Relaxed structures: Cmcm Hf3AlN(001) on F-43m ZnSe(110)

5 cells of Hf3AlN(001) on 4 of ZnSe(110), with [510] along [1-1-1]; the film is strained by −0.3% and −3.1% in the plane and +1.9% along its normal. The learned potential PET-MAD placed the film on the substrate, for up to three pairs of terminations. DFT then relaxed up to 6 Å on each side of the interface, with the rest of the substrate held and the rest of the film rigid, and the same atoms of each slab alone.

The interface (15 Al, 45 Hf, 15 N, 40 Se and 40 Zn atoms), relaxed in r2SCAN+rVV10:
155
Lattice="7.9828 5.6447 0 -7.9828 5.6447 0 0 0 46.08" pbc="T T F"
Se -3.995 4.356 7.049
Se -0.003 4.356 7.049
Se 3.988 4.356 7.049
Se -0.003 10.001 7.049
Zn -2 3.236 7.682
Zn 1.991 3.236 7.682
Zn -2 8.88 7.682
Zn 1.991 8.88 7.682
Zn -3.991 5.633 9.118
Zn 0.001 5.633 9.118
Zn 3.992 5.633 9.118
Zn 0.001 11.277 9.118
Se -5.988 7.052 9.219
Se -1.996 7.052 9.219
Se 1.995 7.052 9.219
Se 5.987 7.052 9.219
Zn -1.994 2.833 11.218
Zn 1.997 2.833 11.218
Se -3.991 4.252 11.174
Se 0 4.252 11.174
Se 3.992 4.252 11.174
Zn -1.994 8.478 11.218
Zn 1.997 8.478 11.218
Se 0 9.897 11.174
Zn 0 0 13.188
Se -1.996 1.411 13.188
Se 1.996 1.411 13.188
Zn -3.991 5.645 13.188
Zn 0 5.645 13.188
Zn 3.991 5.645 13.188
Se -1.996 7.056 13.188
Se 1.996 7.056 13.188
Zn -1.996 2.822 15.183
Zn 1.996 2.822 15.183
Se -3.991 4.234 15.183
Se 0 4.234 15.183
Se 3.991 4.233 15.183
Zn -1.996 8.467 15.183
Zn 1.996 8.467 15.183
Se 0 9.878 15.183
Zn 0 0 17.179
Se -1.996 1.411 17.179
Se 1.996 1.411 17.179
Zn -3.991 5.645 17.179
Zn 0 5.645 17.179
Zn 3.991 5.645 17.179
Se -1.996 7.056 17.179
Se 1.996 7.056 17.179
Zn -1.996 2.822 19.175
Zn 1.996 2.822 19.175
Se -3.991 4.234 19.175
Se 0 4.234 19.175
Se 3.991 4.233 19.175
Zn -1.996 8.467 19.175
Zn 1.996 8.467 19.175
Se 0 9.878 19.175
Se 5.978 6.964 21.049
Se 1.987 1.407 21.161
Zn 3.956 5.604 21.215
Zn -4.007 5.657 21.181
Zn -0.001 5.65 21.186
Se 1.987 7.047 21.154
Se -2.002 7.054 21.172
Zn 0.018 11.254 21.211
Zn -2.011 2.886 22.847
Se -4.023 4.17 23.146
Zn -2.015 8.507 23.137
Zn 1.932 8.467 23.133
Zn 2.025 2.809 23.158
Se -0.001 4.168 23.156
Se 3.975 4.247 23.264
Se -0.025 9.895 23.259
Se 5.951 7.051 24.732
Se -5.797 6.839 24.993
Se -2.039 6.904 25.005
Se 1.74 6.86 24.965
Zn -3.874 5.069 25.416
Zn -0.177 5.087 25.419
Zn 4.05 5.499 25.414
Zn -0.158 11.118 25.419
Hf -3.694 7.217 27.198
Hf -0.45 7.217 27.21
Hf 5.91 7.078 27.301
Hf 1.117 1.51 27.351
Hf 2.718 7.147 27.354
N -3.651 2.857 27.706
N -0.499 2.863 27.707
N 2.706 2.971 27.717
N -2.073 8.614 27.709
N 1.131 8.611 27.718
Hf -2.075 4.346 27.934
Hf -5.252 4.376 28.042
Hf 1.104 4.378 28.052
Hf 4.306 4.386 28.105
Hf -0.471 10.031 28.107
Hf -0.465 2.494 29.947
Al -6.85 5.813 29.911
Al -3.647 5.809 29.858
Al -0.506 5.809 29.861
Al 2.705 5.813 29.914
Al 5.907 5.821 29.924
Hf 4.299 8.142 29.947
Hf 2.723 2.483 29.954
Hf -2.076 8.128 29.952
Hf 1.11 8.126 29.953
Hf 4.31 4.446 31.806
Hf -5.266 4.454 31.798
Hf -2.075 4.45 31.805
Hf 1.116 4.453 31.797
Hf -0.478 10.092 31.804
N -3.672 2.977 32.162
N -0.478 2.977 32.162
N 2.715 2.977 32.162
N -2.075 8.621 32.162
N 1.118 8.621 32.162
Hf -2.076 1.509 32.485
Hf 1.117 1.509 32.485
Hf -3.673 7.154 32.485
Hf -0.48 7.154 32.485
Hf 2.713 7.154 32.485
Hf -3.671 3.39 34.405
Hf -0.478 3.39 34.405
Hf 2.716 3.39 34.405
Al -5.263 5.76 34.393
Al -2.07 5.76 34.393
Al 1.123 5.76 34.393
Al 4.316 5.76 34.393
Al 7.509 5.76 34.393
Hf -2.074 9.035 34.405
Hf 1.119 9.035 34.405
Hf -2.074 1.496 36.307
Hf 1.119 1.496 36.307
Hf -3.671 7.141 36.307
Hf -0.478 7.141 36.307
Hf 2.715 7.141 36.307
N -3.671 2.963 36.612
N -0.478 2.963 36.612
N 2.715 2.963 36.612
N -2.075 8.608 36.612
N 1.118 8.608 36.612
Hf -5.269 4.445 36.993
Hf -2.075 4.445 36.993
Hf 1.118 4.445 36.993
Hf 4.311 4.445 36.993
Hf -0.479 10.089 36.993
Hf -0.483 2.505 38.776
Hf 2.711 2.505 38.776
Hf -2.079 8.15 38.776
Hf 1.114 8.15 38.776
Hf 4.307 8.15 38.776
Al -6.868 5.746 39.02
Al -3.675 5.746 39.02
Al -0.482 5.746 39.02
Al 2.711 5.746 39.02
Al 5.904 5.746 39.02

The strained slab of Cmcm Hf3AlN(001) alone (15 Al, 45 Hf and 15 N atoms), relaxed in r2SCAN+rVV10:
75
Lattice="7.9828 5.6447 0 -7.9828 5.6447 0 0 0 25.6" pbc="T T F"
Hf 1.101 1.45 6.988
Hf -3.689 7.094 6.988
Hf -0.496 7.094 6.988
Hf 2.697 7.094 6.988
Hf 5.89 7.094 6.988
N -3.689 2.898 7.15
N -0.496 2.898 7.15
N 2.697 2.898 7.15
N -2.093 8.543 7.15
N 1.1 8.543 7.15
Hf -5.286 4.381 7.607
Hf -2.093 4.381 7.607
Hf 1.1 4.381 7.607
Hf 4.293 4.381 7.607
Hf -0.496 10.026 7.607
Hf -0.496 2.507 9.505
Hf 2.697 2.507 9.505
Al -6.882 5.788 9.497
Al -3.689 5.788 9.497
Al -0.496 5.788 9.497
Al 2.697 5.788 9.497
Al 5.89 5.788 9.497
Hf -2.093 8.152 9.505
Hf 1.1 8.152 9.505
Hf 4.293 8.152 9.505
Hf -5.286 4.434 11.407
Hf -2.092 4.434 11.407
Hf 1.101 4.434 11.407
Hf 4.294 4.434 11.407
Hf -0.496 10.078 11.407
N -3.689 2.961 11.746
N -0.496 2.961 11.746
N 2.697 2.961 11.746
N -2.092 8.606 11.746
N 1.101 8.606 11.746
Hf -2.094 1.493 12.068
Hf 1.099 1.493 12.068
Hf -3.69 7.138 12.068
Hf -0.497 7.138 12.068
Hf 2.696 7.138 12.068
Hf -3.688 3.375 13.988
Hf -0.495 3.375 13.988
Hf 2.698 3.375 13.988
Al -5.28 5.745 13.977
Al -2.087 5.745 13.977
Al 1.106 5.745 13.977
Al 4.299 5.745 13.977
Al 7.492 5.745 13.977
Hf -2.091 9.019 13.988
Hf 1.102 9.019 13.988
Hf -2.092 1.48 15.89
Hf 1.101 1.48 15.89
Hf -3.688 7.125 15.89
Hf -0.495 7.125 15.89
Hf 2.698 7.125 15.89
N -3.689 2.947 16.195
N -0.496 2.947 16.195
N 2.697 2.947 16.195
N -2.092 8.592 16.195
N 1.101 8.592 16.195
Hf -5.286 4.429 16.576
Hf -2.093 4.429 16.576
Hf 1.1 4.429 16.576
Hf 4.293 4.429 16.576
Hf -0.496 10.073 16.576
Hf -0.5 2.49 18.36
Hf 2.693 2.49 18.36
Hf -2.097 8.134 18.36
Hf 1.097 8.134 18.36
Hf 4.29 8.134 18.36
Al -6.886 5.73 18.603
Al -3.693 5.73 18.603
Al -0.499 5.73 18.603
Al 2.694 5.73 18.603
Al 5.887 5.73 18.603

The interface (15 Al, 45 Hf, 15 N, 40 Se and 40 Zn atoms), relaxed in r2SCAN+rVV10:
155
Lattice="7.9828 5.6447 0 -7.9828 5.6447 0 0 0 46.08" pbc="T T F"
Se -3.995 4.356 7.082
Se -0.003 4.356 7.082
Se 3.988 4.356 7.082
Se -0.003 10.001 7.082
Zn -2 3.236 7.714
Zn 1.991 3.236 7.714
Zn -2 8.88 7.714
Zn 1.991 8.88 7.714
Zn -3.991 5.633 9.15
Zn 0.001 5.633 9.15
Zn 3.992 5.633 9.15
Zn 0.001 11.277 9.15
Se -5.988 7.052 9.251
Se -1.996 7.052 9.251
Se 1.995 7.052 9.251
Se 5.987 7.052 9.251
Zn -1.994 2.833 11.25
Zn 1.997 2.833 11.25
Se -3.991 4.252 11.206
Se 0 4.252 11.206
Se 3.992 4.252 11.206
Zn -1.994 8.478 11.25
Zn 1.997 8.478 11.25
Se 0 9.897 11.206
Zn 0 0 13.22
Se -1.996 1.411 13.22
Se 1.996 1.411 13.22
Zn -3.991 5.645 13.22
Zn 0 5.645 13.22
Zn 3.991 5.645 13.22
Se -1.996 7.056 13.22
Se 1.996 7.056 13.22
Zn -1.996 2.822 15.215
Zn 1.996 2.822 15.215
Se -3.991 4.234 15.215
Se 0 4.234 15.215
Se 3.991 4.233 15.215
Zn -1.996 8.467 15.215
Zn 1.996 8.467 15.215
Se 0 9.878 15.215
Zn 0 0 17.211
Se -1.996 1.411 17.211
Se 1.996 1.411 17.211
Zn -3.991 5.645 17.211
Zn 0 5.645 17.211
Zn 3.991 5.645 17.211
Se -1.996 7.056 17.211
Se 1.996 7.056 17.211
Zn -1.996 2.822 19.207
Zn 1.996 2.822 19.207
Se -3.991 4.234 19.207
Se 0 4.234 19.207
Se 3.991 4.233 19.207
Zn -1.996 8.467 19.207
Zn 1.996 8.467 19.207
Se 0 9.878 19.207
Se 5.983 7.02 21.15
Zn 0.015 0.013 21.192
Se 1.994 1.439 21.228
Zn 3.986 5.614 21.223
Zn -3.992 5.704 21.165
Zn -0.01 5.669 21.185
Se 1.999 7.036 21.166
Se -1.995 7.086 21.232
Zn -1.98 2.872 23.037
Se -3.995 4.203 23.099
Se 0.031 4.216 23.148
Zn 1.972 8.511 23.085
Se -0.032 9.876 23.175
Zn 2.03 2.82 23.271
Se 3.994 4.263 23.256
Zn -2.022 8.466 23.279
Se -1.95 1.535 25.046
Se 1.915 7.136 25.071
Se -5.886 6.957 25.204
Se -2.076 6.951 25.215
Zn -3.981 5.051 25.335
Zn 0.06 5.322 25.279
Zn 4.003 5.62 25.287
Zn -0.104 11.046 25.28
Al 0.772 4.29 27.52
Al 4.044 4.276 27.47
Hf -3.933 6.78 27.499
Al -0.651 9.933 27.513
Hf 0.854 1.133 27.587
Al -5.484 4.283 27.553
Al -2.367 4.281 27.554
Hf 2.47 6.689 27.609
Hf 5.64 6.675 27.603
Hf -0.728 6.787 27.57
Hf 2.449 3.003 29.44
Hf -2.329 8.649 29.433
Hf -3.927 2.94 29.529
Hf -0.762 2.967 29.51
Hf 0.885 8.62 29.5
N -3.929 7.165 29.74
N 0.87 1.51 29.795
N 2.448 7.126 29.825
N 5.656 7.121 29.824
N -0.746 7.158 29.783
Hf -5.508 5.689 30.088
Hf -2.348 5.689 30.081
Hf 0.834 5.682 30.118
Hf 4.051 5.666 30.124
Hf 7.27 5.679 30.122
Hf 0.863 1.927 32.041
Al -3.928 4.299 32.035
Al -0.749 4.296 32.036
Al 2.451 4.286 32.033
Al 5.653 4.285 32.032
Hf -3.929 7.572 32.023
Hf -0.742 7.571 32.036
Al 0.87 9.938 32.037
Hf -2.335 1.915 32.058
Hf 2.458 7.561 32.057
Hf -5.528 5.66 33.959
Hf -2.334 5.66 33.959
Hf 0.859 5.66 33.959
Hf 4.052 5.66 33.959
Hf 7.245 5.66 33.959
N 0.861 1.484 34.284
N -3.929 7.129 34.284
N -0.736 7.129 34.284
N 2.457 7.129 34.284
N 5.65 7.129 34.284
Hf -3.929 2.955 34.6
Hf -0.736 2.955 34.6
Hf 2.458 2.955 34.6
Hf -2.332 8.6 34.6
Hf 0.861 8.6 34.6
Hf 0.859 1.075 36.529
Al -5.523 4.319 36.533
Al -2.33 4.319 36.533
Al 0.863 4.32 36.533
Al 4.056 4.319 36.533
Hf -3.93 6.72 36.529
Hf -0.737 6.72 36.529
Hf 2.456 6.72 36.529
Hf 5.649 6.72 36.529
Al -0.734 9.964 36.533
Hf -3.93 2.929 38.461
Hf -0.737 2.929 38.461
Hf 2.456 2.929 38.461
Hf -2.334 8.573 38.461
Hf 0.86 8.573 38.461
N 0.857 1.435 38.895
N -3.933 7.08 38.895
N -0.74 7.08 38.895
N 2.454 7.08 38.895
N 5.647 7.08 38.895
Hf -5.529 5.642 39.024
Hf -2.336 5.641 39.024
Hf 0.857 5.641 39.024
Hf 4.05 5.641 39.024
Hf 7.243 5.641 39.024

The strained slab of Cmcm Hf3AlN(001) alone (15 Al, 45 Hf and 15 N atoms), relaxed in r2SCAN+rVV10:
75
Lattice="7.9828 5.6447 0 -7.9828 5.6447 0 0 0 25.6" pbc="T T F"
Al -5.529 4.374 7.023
Al -2.337 4.374 7.023
Al 0.857 4.374 7.022
Al 4.05 4.374 7.023
Al -0.74 10.019 7.023
Hf 0.857 1.116 7.25
Hf -3.933 6.761 7.25
Hf -0.74 6.761 7.25
Hf 2.453 6.761 7.25
Hf 5.646 6.761 7.25
Hf -3.933 3.027 9.022
Hf -0.74 3.027 9.022
Hf 2.453 3.027 9.022
Hf -2.336 8.672 9.022
Hf 0.857 8.672 9.022
N 0.857 1.53 9.398
N -3.933 7.175 9.398
N -0.74 7.175 9.398
N 2.453 7.175 9.398
N 5.646 7.175 9.398
Hf -5.53 5.707 9.733
Hf -2.336 5.707 9.733
Hf 0.857 5.707 9.733
Hf 4.05 5.707 9.733
Hf 7.243 5.707 9.733
Hf -2.336 1.96 11.617
Hf 0.857 1.96 11.617
Al -3.933 4.311 11.622
Al -0.74 4.311 11.622
Al 2.453 4.311 11.622
Al 5.646 4.311 11.622
Hf -3.933 7.605 11.617
Hf -0.74 7.605 11.617
Hf 2.453 7.604 11.617
Al 0.857 9.956 11.622
Hf -5.53 5.703 13.536
Hf -2.337 5.703 13.536
Hf 0.856 5.703 13.536
Hf 4.049 5.703 13.536
Hf 7.242 5.703 13.536
N 0.858 1.527 13.861
N -3.932 7.171 13.861
N -0.739 7.171 13.861
N 2.454 7.171 13.861
N 5.647 7.171 13.861
Hf -3.931 2.998 14.176
Hf -0.738 2.998 14.176
Hf 2.455 2.998 14.176
Hf -2.335 8.643 14.176
Hf 0.858 8.643 14.176
Hf 0.857 1.118 16.105
Al -5.526 4.362 16.11
Al -2.333 4.362 16.11
Al 0.86 4.362 16.11
Al 4.053 4.362 16.11
Hf -3.933 6.763 16.105
Hf -0.74 6.763 16.105
Hf 2.453 6.763 16.105
Hf 5.646 6.763 16.105
Al -0.736 10.007 16.11
Hf -3.933 2.971 18.037
Hf -0.74 2.971 18.037
Hf 2.453 2.971 18.037
Hf -2.336 8.616 18.037
Hf 0.857 8.616 18.037
N 0.854 1.478 18.472
N -3.935 7.123 18.472
N -0.742 7.123 18.472
N 2.451 7.123 18.472
N 5.644 7.123 18.472
Hf -5.532 5.684 18.6
Hf -2.339 5.684 18.6
Hf 0.854 5.684 18.6
Hf 4.047 5.684 18.6
Hf 7.24 5.684 18.6
